Relaxed surfaces of CaMnTi2O6 (R3)

Miller indices refer to the conventional cell with roughly a = 5.3 Å, c = 14.4 Å. A slab's termination, or an adsorbate's site, needn't be the most stable one. Unless it was free, the lattice is the bulk crystal's, which may come from another functional.

A (10-11) slab (8 Ca, 8 Mn, 48 O and 16 Ti atoms), relaxed in r2SCAN+U with the first 32 atoms held:
80
Lattice="-10.4438 0 0 -5.2219 -10.1845 0 0 0 23.1118" pbc="T T F"
Ti -13.055 -5.979 8.697
Ti -7.833 -5.979 8.697
Ti -10.444 -0.887 8.697
Ti -5.222 -0.887 8.697
O -9.451 -7.299 8.99
O -4.229 -7.299 8.99
O -6.84 -2.206 8.99
O -1.618 -2.206 8.99
Ca -13.055 -8.974 9.625
Ca -7.833 -8.974 9.625
Ca -10.444 -3.882 9.625
Ca -5.222 -3.882 9.625
O -10.954 -9.77 9.939
O -5.732 -9.77 9.939
O -8.343 -4.678 9.939
O -3.121 -4.678 9.939
O -12.342 -6.835 10.487
O -7.12 -6.835 10.487
O -9.731 -1.742 10.487
O -4.509 -1.742 10.487
Mn -10.444 -7.718 10.814
Mn -5.222 -7.718 10.814
Mn -7.833 -2.626 10.814
Mn -2.611 -2.626 10.814
O -14.161 -9.26 11.585
O -8.939 -9.26 11.585
O -11.55 -4.168 11.585
O -6.328 -4.168 11.585
Ti -13.055 -5.58 11.73
Ti -7.833 -5.58 11.73
Ti -10.444 -0.488 11.73
Ti -5.222 -0.488 11.73
O -9.62 -8 6.253
O -4.397 -8.001 6.253
O -7.008 -2.908 6.253
O -1.787 -2.908 6.253
Mn -13.152 -8.997 6.683
Mn -7.931 -8.996 6.683
Mn -10.541 -3.904 6.683
Mn -5.319 -3.905 6.683
O -9.087 -5.446 7.308
O -3.865 -5.446 7.308
O -6.476 -0.354 7.307
O -1.254 -0.354 7.308
Ti -10.353 -6.943 7.45
Ti -5.13 -6.943 7.45
Ti -7.741 -1.851 7.45
Ti -2.52 -1.851 7.45
O -12.164 -7.627 7.834
O -6.942 -7.627 7.833
O -9.553 -2.534 7.833
O -4.331 -2.534 7.833
O -11.503 -5.203 8.041
O -6.281 -5.203 8.041
O -8.892 -0.11 8.041
O -3.67 -0.11 8.041
O -9.474 -6.413 12.269
O -4.252 -6.414 12.268
O -6.864 -1.321 12.269
O -1.641 -1.321 12.269
O -11.404 -9.067 12.468
O -6.182 -9.068 12.47
O -8.793 -3.976 12.469
O -3.572 -3.976 12.47
Ti -13.145 -9.785 12.976
Ti -7.924 -9.785 12.977
Ti -10.534 -4.693 12.976
Ti -5.314 -4.692 12.977
O -11.927 -6.069 13.176
O -6.705 -6.07 13.175
O -9.316 -0.976 13.176
O -4.094 -0.977 13.175
Ca -10.375 -7.788 13.896
Ca -5.15 -7.788 13.895
Ca -7.765 -2.696 13.896
Ca -2.539 -2.696 13.895
O -13.566 -8.799 14.361
O -8.348 -8.8 14.361
O -10.955 -3.707 14.36
O -5.737 -3.708 14.36

A (10-11) slab (8 Ca, 8 Mn, 48 O and 16 Ti atoms), relaxed in r2SCAN+U with the first 24 atoms held:
80
Lattice="-10.4438 0 0 -5.2219 -10.1845 0 0 0 23.1118" pbc="T T F"
O -9.62 -8 6.252
O -4.397 -8.001 6.252
O -7.008 -2.908 6.252
O -1.787 -2.908 6.252
Mn -13.152 -8.997 6.682
Mn -7.931 -8.996 6.682
Mn -10.541 -3.904 6.682
Mn -5.319 -3.905 6.682
O -9.087 -5.446 7.307
O -3.865 -5.446 7.307
O -6.476 -0.354 7.307
O -1.254 -0.354 7.307
Ti -10.353 -6.943 7.45
Ti -5.13 -6.943 7.449
Ti -7.741 -1.851 7.45
Ti -2.52 -1.851 7.449
O -12.164 -7.627 7.833
O -6.942 -7.627 7.832
O -9.553 -2.534 7.833
O -4.331 -2.534 7.833
O -11.503 -5.203 8.04
O -6.281 -5.203 8.04
O -8.892 -0.11 8.04
O -3.67 -0.11 8.04
Ti -13.081 -5.949 8.648
Ti -7.859 -5.949 8.648
Ti -10.47 -0.857 8.648
Ti -5.248 -0.857 8.648
O -9.442 -7.325 9.024
O -4.22 -7.325 9.024
O -6.831 -2.233 9.024
O -1.609 -2.233 9.024
Ca -13.016 -8.972 9.603
Ca -7.794 -8.972 9.603
Ca -10.405 -3.88 9.603
Ca -5.183 -3.88 9.603
O -10.962 -9.818 9.981
O -5.74 -9.818 9.982
O -8.351 -4.726 9.981
O -3.129 -4.726 9.981
O -12.295 -6.846 10.456
O -7.074 -6.847 10.456
O -9.684 -1.754 10.456
O -4.463 -1.754 10.456
Mn -10.437 -7.737 10.863
Mn -5.215 -7.737 10.863
Mn -7.826 -2.645 10.863
Mn -2.604 -2.645 10.863
O -14.133 -9.201 11.535
O -8.912 -9.202 11.534
O -11.523 -4.109 11.535
O -6.301 -4.109 11.534
Ti -12.988 -5.648 11.773
Ti -7.766 -5.648 11.773
Ti -10.377 -0.556 11.773
Ti -5.155 -0.556 11.773
O -9.419 -6.41 12.308
O -4.197 -6.409 12.308
O -6.808 -1.317 12.308
O -1.586 -1.317 12.308
O -11.331 -9.077 12.504
O -6.109 -9.076 12.505
O -8.72 -3.984 12.504
O -3.499 -3.984 12.504
Ti -13.091 -9.738 12.93
Ti -7.87 -9.738 12.93
Ti -10.48 -4.646 12.93
Ti -5.259 -4.645 12.93
O -11.844 -6.064 13.182
O -6.622 -6.064 13.181
O -9.233 -0.972 13.182
O -4.011 -0.972 13.181
Ca -10.324 -7.77 13.926
Ca -5.099 -7.77 13.925
Ca -7.713 -2.677 13.926
Ca -2.488 -2.677 13.925
O -13.515 -8.776 14.331
O -8.297 -8.776 14.331
O -10.905 -3.684 14.331
O -5.685 -3.684 14.331

A (10-11) slab with H2O added as an adsorbate (8 Ca, 2 H, 8 Mn, 49 O and 16 Ti atoms), relaxed in r2SCAN+U with the first 24 atoms held:
83
Lattice="-10.4438 0 0 -5.2219 -10.1845 0 0 0 23.1118" pbc="T T F"
O -13.566 -8.799 6.252
O -8.348 -8.8 6.252
O -10.955 -3.707 6.252
O -5.737 -3.708 6.252
Ca -10.375 -7.788 6.717
Ca -5.15 -7.788 6.718
Ca -7.765 -2.696 6.716
Ca -2.539 -2.696 6.718
O -11.927 -6.069 7.436
O -6.705 -6.07 7.437
O -9.316 -0.976 7.436
O -4.094 -0.977 7.437
Ti -13.145 -9.785 7.637
Ti -7.924 -9.785 7.636
Ti -10.534 -4.693 7.636
Ti -5.314 -4.692 7.636
O -11.404 -9.067 8.144
O -6.182 -9.068 8.143
O -8.793 -3.976 8.144
O -3.572 -3.976 8.142
O -9.474 -6.413 8.344
O -4.252 -6.414 8.344
O -6.864 -1.321 8.343
O -1.641 -1.321 8.344
Ti -13.043 -5.635 8.86
Ti -7.806 -5.635 8.879
Ti -10.429 -0.547 8.863
Ti -5.204 -0.547 8.871
O -14.182 -9.221 9.041
O -8.956 -9.216 9.041
O -11.567 -4.119 9.035
O -6.33 -4.131 9.059
Mn -10.505 -7.738 9.731
Mn -5.282 -7.742 9.729
Mn -7.878 -2.652 9.738
Mn -2.701 -2.662 9.725
O -12.346 -6.844 10.157
O -7.1 -6.808 10.19
O -9.732 -1.727 10.18
O -4.532 -1.745 10.186
O -3.171 -4.7 10.64
O -10.999 -9.781 10.656
O -5.807 -9.795 10.66
O -8.36 -4.683 10.694
Ca -13.087 -8.987 10.996
Ca -7.871 -8.939 10.994
Ca -10.462 -3.875 10.977
Ca -5.255 -3.903 11.08
O -9.479 -7.289 11.538
O -4.27 -7.347 11.523
O -1.699 -2.222 11.54
O -6.893 -2.216 11.557
Ti -13.12 -5.959 11.955
Ti -10.578 -0.831 11.996
Ti -5.346 -0.831 11.999
Ti -7.908 -5.905 12.055
O -11.53 -5.206 12.588
O -8.99 -0.095 12.623
O -3.728 -0.116 12.596
O -6.323 -5.179 12.739
O -12.228 -7.633 12.793
O -7.021 -7.61 12.807
O -9.702 -2.516 12.782
O -4.461 -2.509 12.855
Ti -10.428 -6.968 13.078
Ti -5.188 -6.96 13.079
Ti -2.651 -1.86 13.061
Ti -7.901 -1.824 13.061
O -3.869 -5.527 13.261
O -1.365 -0.374 13.341
O -6.587 -0.322 13.297
O -9.159 -5.44 13.353
Mn -8.02 -8.986 13.948
Mn -10.661 -3.887 13.937
Mn -13.245 -8.972 13.954
Mn -5.574 -3.742 14.131
O -9.717 -7.999 14.313
O -4.49 -7.972 14.34
O -1.977 -2.932 14.341
O -7.313 -2.787 14.387
H -3.218 -3.613 15.171
H -3.801 -5.003 15.377
O -4.018 -4.08 15.573

A (10-11) slab with H2O added as an adsorbate (8 Ca, 2 H, 8 Mn, 49 O and 16 Ti atoms), relaxed in r2SCAN+U with the first 24 atoms held:
83
Lattice="-10.4438 0 0 -5.2219 -10.1845 0 0 0 23.1118" pbc="T T F"
O -9.62 -8 6.252
O -4.397 -8.001 6.252
O -7.008 -2.908 6.252
O -1.787 -2.908 6.252
Mn -13.152 -8.997 6.682
Mn -7.931 -8.996 6.682
Mn -10.541 -3.904 6.682
Mn -5.319 -3.905 6.682
O -9.087 -5.446 7.307
O -3.865 -5.446 7.307
O -6.476 -0.354 7.307
O -1.254 -0.354 7.307
Ti -10.353 -6.943 7.45
Ti -5.13 -6.943 7.449
Ti -7.741 -1.851 7.45
Ti -2.52 -1.851 7.449
O -12.164 -7.627 7.833
O -6.942 -7.627 7.832
O -9.553 -2.534 7.833
O -4.331 -2.534 7.833
O -11.503 -5.203 8.04
O -6.281 -5.203 8.04
O -8.892 -0.11 8.04
O -3.67 -0.11 8.04
Ti -13.079 -5.954 8.626
Ti -7.868 -5.941 8.646
Ti -5.252 -0.87 8.624
Ti -10.461 -0.851 8.664
O -9.453 -7.333 9.019
O -4.222 -7.33 9.021
O -6.837 -2.23 9.03
O -1.596 -2.211 9.03
Ca -13.009 -8.954 9.63
Ca -7.802 -8.964 9.573
Ca -10.432 -3.862 9.617
Ca -5.215 -3.909 9.683
O -10.933 -9.812 9.95
O -8.397 -4.72 9.931
O -3.106 -4.679 9.93
O -5.744 -9.789 10.035
O -12.303 -6.813 10.439
O -4.448 -1.745 10.43
O -7.117 -6.86 10.45
O -9.67 -1.711 10.487
Mn -2.616 -2.615 10.836
Mn -10.425 -7.698 10.866
Mn -5.271 -7.748 10.869
Mn -7.842 -2.732 10.89
O -8.848 -9.238 11.524
O -14.098 -9.192 11.604
O -6.383 -4.197 11.555
O -11.58 -4.07 11.574
Ti -13.092 -5.598 11.689
Ti -4.985 -0.485 11.708
Ti -7.715 -5.615 11.77
Ti -10.405 -0.502 11.799
O -4.284 -6.378 12.098
O -9.512 -6.419 12.317
O -1.543 -1.326 12.312
O -11.318 -9.126 12.389
O -8.819 -3.984 12.429
O -3.64 -3.924 12.42
O -6.715 -1.392 12.365
O -6.082 -9.059 12.703
Ti -10.503 -4.798 12.845
Ti -13.031 -9.797 12.946
Ti -7.876 -9.654 13.047
H -6.405 -2.062 13.034
O -6.685 -6.12 13.178
O -11.995 -6.033 13.163
Ti -5.243 -4.763 13.176
O -3.955 -0.988 13.163
O -9.237 -0.924 13.262
Ca -2.347 -2.855 13.809
Ca -10.699 -7.801 14.003
Ca -4.772 -7.552 14.012
O -6.308 -3.257 14.194
Ca -8.653 -2.813 14.232
O -13.156 -8.744 14.343
O -8.581 -8.739 14.333
O -10.697 -3.781 14.351
O -4.562 -5.362 14.67
H -5.811 -3.193 15.015

A (10-11) slab with H2O added as an adsorbate (8 Ca, 2 H, 8 Mn, 49 O and 16 Ti atoms), relaxed in r2SCAN+U with the first 24 atoms held:
83
Lattice="-10.4438 0 0 -5.2219 -10.1845 0 0 0 23.1118" pbc="T T F"
O -9.62 -8 6.252
O -4.397 -8.001 6.252
O -7.008 -2.908 6.252
O -1.787 -2.908 6.252
Mn -13.152 -8.997 6.682
Mn -7.931 -8.996 6.682
Mn -10.541 -3.904 6.682
Mn -5.319 -3.905 6.682
O -9.087 -5.446 7.307
O -3.865 -5.446 7.307
O -6.476 -0.354 7.307
O -1.254 -0.354 7.307
Ti -10.353 -6.943 7.45
Ti -5.13 -6.943 7.449
Ti -7.741 -1.851 7.45
Ti -2.52 -1.851 7.449
O -12.164 -7.627 7.833
O -6.942 -7.627 7.832
O -9.553 -2.534 7.833
O -4.331 -2.534 7.833
O -11.503 -5.203 8.04
O -6.281 -5.203 8.04
O -8.892 -0.11 8.04
O -3.67 -0.11 8.04
Ti -7.86 -5.949 8.639
Ti -5.25 -0.867 8.614
Ti -13.086 -5.95 8.657
Ti -10.469 -0.846 8.66
O -9.437 -7.326 9.02
O -4.238 -7.314 9.037
O -6.834 -2.244 9.015
O -1.607 -2.218 9.033
Ca -13.045 -8.959 9.638
Ca -7.747 -8.956 9.577
Ca -10.434 -3.867 9.62
Ca -5.194 -3.893 9.607
O -10.974 -9.846 9.927
O -5.704 -9.801 10
O -8.376 -4.709 9.959
O -3.138 -4.706 9.977
O -4.462 -1.772 10.441
O -12.332 -6.829 10.453
O -7.092 -6.824 10.472
O -9.682 -1.727 10.499
Mn -10.442 -7.707 10.84
Mn -7.837 -2.647 10.839
Mn -2.605 -2.651 10.865
Mn -5.211 -7.705 10.989
O -8.892 -9.261 11.463
O -6.329 -4.07 11.534
O -14.11 -9.192 11.618
O -11.562 -4.102 11.557
Ti -7.855 -5.613 11.736
Ti -5.14 -0.55 11.694
Ti -13.064 -5.646 11.782
Ti -10.338 -0.505 11.816
O -11.32 -9.055 12.293
O -9.476 -6.414 12.299
O -4.279 -6.351 12.312
O -6.815 -1.295 12.301
O -1.578 -1.292 12.336
O -6.14 -9.051 12.517
O -8.797 -3.957 12.459
O -3.535 -3.952 12.499
Ti -12.972 -9.819 12.93
Ti -7.895 -9.791 12.874
Ti -10.524 -4.679 12.936
Ti -5.291 -4.626 12.932
O -11.915 -6.078 13.186
O -6.779 -5.943 13.212
O -4.038 -0.95 13.172
O -9.21 -0.92 13.261
Ca -7.75 -2.699 13.918
Ca -2.483 -2.695 13.924
Ca -10.632 -7.879 13.978
O -8.212 -8.72 14.286
Ca -6.128 -7.729 14.273
O -10.918 -3.715 14.349
O -5.711 -3.668 14.34
O -12.697 -9.031 14.521
H -13.869 -8.552 15.199
O -4.318 -8.197 15.658
H -14.641 -8.337 16.597

A (10-11) slab with H2O added as an adsorbate (8 Ca, 2 H, 8 Mn, 49 O and 16 Ti atoms), relaxed in r2SCAN+U with the first 24 atoms held:
83
Lattice="-10.4438 0 0 -5.2219 -10.1845 0 0 0 23.1118" pbc="T T F"
O -9.62 -8 6.252
O -4.397 -8.001 6.252
O -7.008 -2.908 6.252
O -1.787 -2.908 6.252
Mn -13.152 -8.997 6.682
Mn -7.931 -8.996 6.682
Mn -10.541 -3.904 6.682
Mn -5.319 -3.905 6.682
O -9.087 -5.446 7.307
O -3.865 -5.446 7.307
O -6.476 -0.354 7.307
O -1.254 -0.354 7.307
Ti -10.353 -6.943 7.45
Ti -5.13 -6.943 7.449
Ti -7.741 -1.851 7.45
Ti -2.52 -1.851 7.449
O -12.164 -7.627 7.833
O -6.942 -7.627 7.832
O -9.553 -2.534 7.833
O -4.331 -2.534 7.833
O -11.503 -5.203 8.04
O -6.281 -5.203 8.04
O -8.892 -0.11 8.04
O -3.67 -0.11 8.04
Ti -7.867 -5.957 8.635
Ti -10.466 -0.87 8.605
Ti -13.079 -5.941 8.657
Ti -5.252 -0.844 8.667
O -9.464 -7.327 9.03
O -4.208 -7.314 9.024
O -6.83 -2.218 9.03
O -1.612 -2.245 9.017
Ca -12.979 -8.951 9.581
Ca -7.819 -8.963 9.642
Ca -10.417 -3.882 9.642
Ca -5.215 -3.877 9.599
O -5.736 -9.827 9.905
O -8.358 -4.722 9.936
O -10.946 -9.809 10.011
O -3.153 -4.695 10
O -7.102 -6.844 10.429
O -9.675 -1.756 10.431
O -12.317 -6.802 10.504
O -4.488 -1.739 10.505
Mn -5.211 -7.687 10.843
Mn -2.649 -2.64 10.816
Mn -7.796 -2.631 10.887
Mn -10.448 -7.735 10.981
O -14.11 -9.253 11.472
O -6.329 -4.147 11.506
O -8.914 -9.203 11.614
O -11.572 -4.012 11.615
Ti -7.811 -5.652 11.727
Ti -10.37 -0.517 11.653
Ti -13.119 -5.604 11.79
Ti -5.145 -0.533 11.849
O -1.594 -1.278 12.24
O -6.128 -9.038 12.26
O -9.495 -6.357 12.27
O -4.258 -6.427 12.313
O -8.755 -3.958 12.366
O -6.842 -1.302 12.361
O -11.369 -9.066 12.546
O -3.605 -3.965 12.58
Ti -13.126 -9.807 12.889
Ti -7.77 -9.826 12.915
Ti -10.449 -4.691 12.89
Ti -5.386 -4.616 12.99
O -6.702 -6.088 13.164
O -3.969 -0.952 13.242
O -9.327 -0.922 13.18
O -11.999 -5.903 13.27
Ca -2.265 -2.75 13.824
Ca -5.43 -7.893 13.961
Ca -8.089 -2.728 14.018
O -13.44 -8.738 14.306
Ca -11.382 -7.737 14.296
O -10.596 -3.664 14.336
O -5.994 -3.676 14.322
O -7.477 -9.042 14.508
H -8.639 -8.545 15.176
O -9.536 -8.188 15.634
H -9.445 -8.395 16.565

A (10-11) slab (8 Ca, 8 Mn, 48 O and 16 Ti atoms), relaxed in r2SCAN+U with the first 24 atoms held:
80
Lattice="-10.4438 0 0 -5.2219 -10.1845 0 0 0 23.1118" pbc="T T F"
O -9.62 -8 6.252
O -4.397 -8.001 6.252
O -7.008 -2.908 6.252
O -1.787 -2.908 6.252
Mn -13.152 -8.997 6.682
Mn -7.931 -8.996 6.682
Mn -10.541 -3.904 6.682
Mn -5.319 -3.905 6.682
O -9.087 -5.446 7.307
O -3.865 -5.446 7.307
O -6.476 -0.354 7.307
O -1.254 -0.354 7.307
Ti -10.353 -6.943 7.45
Ti -5.13 -6.943 7.449
Ti -7.741 -1.851 7.45
Ti -2.52 -1.851 7.449
O -12.164 -7.627 7.833
O -6.942 -7.627 7.832
O -9.553 -2.534 7.833
O -4.331 -2.534 7.833
O -11.503 -5.203 8.04
O -6.281 -5.203 8.04
O -8.892 -0.11 8.04
O -3.67 -0.11 8.04
Ti -7.867 -5.958 8.636
Ti -10.466 -0.87 8.605
Ti -13.08 -5.942 8.656
Ti -5.253 -0.842 8.663
O -9.461 -7.329 9.028
O -4.208 -7.313 9.025
O -6.831 -2.221 9.029
O -1.613 -2.244 9.018
Ca -12.984 -8.951 9.583
Ca -10.419 -3.876 9.64
Ca -5.216 -3.873 9.601
Ca -7.816 -8.969 9.654
O -5.731 -9.827 9.902
O -8.368 -4.728 9.942
O -10.949 -9.808 9.998
O -3.157 -4.694 10.001
O -7.11 -6.843 10.436
O -9.675 -1.753 10.436
O -12.316 -6.799 10.505
O -4.483 -1.74 10.5
Mn -5.211 -7.681 10.847
Mn -2.643 -2.629 10.823
Mn -7.798 -2.626 10.884
Mn -10.436 -7.736 10.959
O -14.105 -9.246 11.48
O -6.335 -4.15 11.508
O -8.93 -9.198 11.614
O -11.577 -4.013 11.611
Ti -7.818 -5.653 11.733
Ti -10.377 -0.509 11.658
Ti -13.129 -5.598 11.782
Ti -5.127 -0.528 11.84
O -6.13 -9.029 12.239
O -9.505 -6.363 12.308
O -4.262 -6.42 12.312
O -1.584 -1.283 12.252
O -8.761 -3.955 12.369
O -6.844 -1.295 12.358
O -11.366 -9.061 12.524
O -3.608 -3.962 12.582
Ti -13.121 -9.816 12.888
Ti -7.766 -9.817 12.941
Ti -10.455 -4.68 12.889
Ti -5.387 -4.618 12.991
O -6.711 -6.088 13.168
O -3.981 -0.96 13.239
O -9.329 -0.908 13.195
O -12.01 -5.9 13.275
Ca -2.281 -2.735 13.835
Ca -5.487 -7.912 13.979
Ca -8.08 -2.716 14.012
Ca -11.363 -7.722 14.198
O -13.357 -8.74 14.322
O -10.608 -3.674 14.347
O -5.995 -3.679 14.325
O -7.446 -9.074 14.49

A (10-11) slab with NH3 added as an adsorbate (8 Ca, 3 H, 8 Mn, 1 N, 48 O and 16 Ti atoms), relaxed in r2SCAN+U with the first 24 atoms held:
84
Lattice="-10.4438 0 0 -5.2219 -10.1845 0 0 0 23.1118" pbc="T T F"
O -9.62 -8 6.252
O -4.397 -8.001 6.252
O -7.008 -2.908 6.252
O -1.787 -2.908 6.252
Mn -13.152 -8.997 6.682
Mn -7.931 -8.996 6.682
Mn -10.541 -3.904 6.682
Mn -5.319 -3.905 6.682
O -9.087 -5.446 7.307
O -3.865 -5.446 7.307
O -6.476 -0.354 7.307
O -1.254 -0.354 7.307
Ti -10.353 -6.943 7.45
Ti -5.13 -6.943 7.449
Ti -7.741 -1.851 7.45
Ti -2.52 -1.851 7.449
O -12.164 -7.627 7.833
O -6.942 -7.627 7.832
O -9.553 -2.534 7.833
O -4.331 -2.534 7.833
O -11.503 -5.203 8.04
O -6.281 -5.203 8.04
O -8.892 -0.11 8.04
O -3.67 -0.11 8.04
Ti -13.077 -5.964 8.599
Ti -5.256 -0.867 8.633
Ti -7.864 -5.933 8.669
Ti -10.468 -0.849 8.656
O -9.441 -7.311 9.029
O -4.224 -7.337 9.017
O -6.853 -2.238 9.028
O -1.595 -2.219 9.023
Ca -13.03 -8.972 9.645
Ca -7.829 -8.967 9.601
Ca -10.371 -3.857 9.578
Ca -5.213 -3.875 9.658
O -10.97 -9.816 9.933
O -3.123 -4.734 9.893
O -5.766 -9.784 10.001
O -8.34 -4.715 10.011
O -12.286 -6.849 10.423
O -4.495 -1.752 10.426
O -7.098 -6.828 10.504
O -9.704 -1.705 10.505
Mn -5.262 -7.723 10.815
Mn -2.603 -2.592 10.835
Mn -10.406 -7.72 10.885
Mn -7.839 -2.65 10.985
O -8.943 -9.248 11.509
O -11.5 -4.163 11.47
O -14.19 -9.096 11.622
Ti -12.991 -5.608 11.64
O -6.32 -4.109 11.628
Ti -5.2 -0.56 11.722
Ti -10.519 -0.507 11.783
Ti -7.748 -5.622 11.857
O -4.204 -6.375 12.235
O -3.528 -3.944 12.226
O -6.888 -1.263 12.271
O -1.65 -1.339 12.305
O -11.372 -9.048 12.352
O -9.46 -6.398 12.358
O -6.228 -9.062 12.592
O -8.769 -3.981 12.562
Ti -13.059 -9.79 12.884
Ti -10.525 -4.733 12.882
Ti -5.15 -4.735 12.936
Ti -8.008 -9.716 13
O -6.585 -6.054 13.248
O -11.952 -6.02 13.173
O -4.101 -1.007 13.165
O -9.4 -0.801 13.272
Ca -4.864 -7.85 13.811
Ca -2.801 -2.839 13.944
Ca -10.721 -7.825 14.012
O -13.18 -8.781 14.349
O -8.63 -8.78 14.331
O -10.854 -3.663 14.306
Ca -8.839 -2.633 14.286
O -4.794 -4.001 14.505
H -6.127 -3.216 15.38
N -6.917 -2.75 15.884
H -6.572 -1.83 16.14
H -7.018 -3.253 16.759

A (10-11) slab with NH3 added as an adsorbate (8 Ca, 3 H, 8 Mn, 1 N, 48 O and 16 Ti atoms), relaxed in r2SCAN+U with the first 24 atoms held:
84
Lattice="-10.4438 0 0 -5.2219 -10.1845 0 0 0 23.1118" pbc="T T F"
O -13.566 -8.799 6.252
O -8.348 -8.8 6.252
O -10.955 -3.707 6.252
O -5.737 -3.708 6.252
Ca -10.375 -7.788 6.717
Ca -5.15 -7.788 6.718
Ca -7.765 -2.696 6.716
Ca -2.539 -2.696 6.718
O -11.927 -6.069 7.436
O -6.705 -6.07 7.437
O -9.316 -0.976 7.436
O -4.094 -0.977 7.437
Ti -13.145 -9.785 7.637
Ti -7.924 -9.785 7.636
Ti -10.534 -4.693 7.636
Ti -5.314 -4.692 7.636
O -11.404 -9.067 8.144
O -6.182 -9.068 8.143
O -8.793 -3.976 8.144
O -3.572 -3.976 8.142
O -9.474 -6.413 8.344
O -4.252 -6.414 8.344
O -6.864 -1.321 8.343
O -1.641 -1.321 8.344
Ti -13.044 -5.635 8.859
Ti -7.807 -5.635 8.878
Ti -10.428 -0.548 8.864
Ti -5.204 -0.549 8.873
O -14.181 -9.221 9.042
O -8.957 -9.216 9.04
O -11.567 -4.116 9.031
O -6.328 -4.134 9.063
Mn -10.505 -7.738 9.731
Mn -5.283 -7.744 9.731
Mn -7.874 -2.653 9.741
Mn -2.699 -2.658 9.726
O -12.347 -6.847 10.154
O -7.106 -6.812 10.19
O -9.73 -1.727 10.176
O -4.532 -1.746 10.189
O -3.165 -4.696 10.632
O -10.997 -9.784 10.657
O -5.809 -9.797 10.66
O -8.368 -4.689 10.691
Ca -13.085 -8.988 10.996
Ca -7.874 -8.948 10.993
Ca -10.465 -3.868 10.971
Ca -5.244 -3.902 11.088
O -4.27 -7.35 11.526
O -9.479 -7.296 11.543
O -1.701 -2.222 11.546
O -6.892 -2.219 11.562
Ti -13.117 -5.953 11.951
Ti -7.913 -5.912 12.046
Ti -10.588 -0.832 12.001
Ti -5.343 -0.833 12.005
O -11.523 -5.208 12.578
O -8.997 -0.089 12.629
O -3.73 -0.118 12.601
O -6.336 -5.177 12.733
O -12.229 -7.63 12.797
O -7.015 -7.61 12.804
O -9.699 -2.513 12.77
O -4.467 -2.513 12.872
Ti -10.428 -6.969 13.082
Ti -5.186 -6.942 13.077
Ti -2.648 -1.883 13.082
Ti -7.906 -1.816 13.06
O -3.878 -5.497 13.231
O -1.367 -0.373 13.346
O -6.591 -0.316 13.296
O -9.159 -5.445 13.355
Mn -13.259 -8.961 13.948
Mn -8.018 -8.987 13.938
Mn -10.644 -3.893 13.928
Mn -5.607 -3.755 14.126
O -9.712 -7.999 14.32
O -1.936 -2.93 14.34
O -4.488 -7.936 14.359
O -7.338 -2.772 14.4
H -3.324 -3.783 15.335
N -4.197 -4.187 15.714
H -4.047 -5.19 15.75
H -4.327 -3.85 16.66

A (10-11) slab (8 Ca, 8 Mn, 48 O and 16 Ti atoms), relaxed in r2SCAN+U with the first 24 atoms held:
80
Lattice="-10.4438 0 0 -5.2219 -10.1845 0 0 0 23.1118" pbc="T T F"
O -13.566 -8.799 6.252
O -8.348 -8.8 6.252
O -10.955 -3.707 6.252
O -5.737 -3.708 6.252
Ca -10.375 -7.788 6.717
Ca -5.15 -7.788 6.718
Ca -7.765 -2.696 6.716
Ca -2.539 -2.696 6.718
O -11.927 -6.069 7.436
O -6.705 -6.07 7.437
O -9.316 -0.976 7.436
O -4.094 -0.977 7.437
Ti -13.145 -9.785 7.637
Ti -7.924 -9.785 7.636
Ti -10.534 -4.693 7.636
Ti -5.314 -4.692 7.636
O -11.404 -9.067 8.144
O -6.182 -9.068 8.143
O -8.793 -3.976 8.144
O -3.572 -3.976 8.142
O -9.474 -6.413 8.344
O -4.252 -6.414 8.344
O -6.864 -1.321 8.343
O -1.641 -1.321 8.344
Ti -13.037 -5.637 8.869
Ti -7.814 -5.638 8.869
Ti -10.425 -0.545 8.868
Ti -5.204 -0.545 8.869
O -14.177 -9.216 9.04
O -8.956 -9.216 9.04
O -11.567 -4.123 9.04
O -6.344 -4.124 9.041
Mn -10.503 -7.74 9.735
Mn -5.281 -7.741 9.735
Mn -7.892 -2.649 9.735
Mn -2.67 -2.648 9.735
O -12.34 -6.828 10.176
O -7.119 -6.828 10.176
O -9.73 -1.735 10.176
O -4.508 -1.736 10.176
O -10.995 -9.789 10.665
O -5.774 -9.789 10.665
O -8.385 -4.697 10.665
O -3.163 -4.697 10.665
Ca -13.08 -8.972 10.996
Ca -7.858 -8.972 10.996
Ca -10.469 -3.879 10.996
Ca -5.247 -3.88 10.997
O -9.484 -7.315 11.538
O -4.262 -7.314 11.537
O -6.873 -2.223 11.537
O -1.651 -2.222 11.537
Ti -13.146 -5.93 12.004
Ti -7.925 -5.93 12.004
Ti -10.535 -0.837 12.003
Ti -5.313 -0.838 12.004
O -11.547 -5.209 12.608
O -6.325 -5.209 12.608
O -8.936 -0.116 12.608
O -3.714 -0.117 12.608
O -12.246 -7.625 12.808
O -7.024 -7.625 12.808
O -9.635 -2.533 12.808
O -4.413 -2.533 12.808
Ti -10.432 -6.977 13.082
Ti -5.21 -6.976 13.082
Ti -7.821 -1.884 13.081
Ti -2.598 -1.885 13.082
O -9.161 -5.455 13.327
O -3.939 -5.455 13.326
O -6.55 -0.363 13.327
O -1.328 -0.363 13.327
Mn -13.238 -8.996 13.951
Mn -8.015 -8.996 13.951
Mn -10.626 -3.905 13.951
Mn -5.405 -3.904 13.951
O -9.718 -8.005 14.313
O -4.496 -8.005 14.313
O -7.107 -2.913 14.313
O -1.884 -2.913 14.313
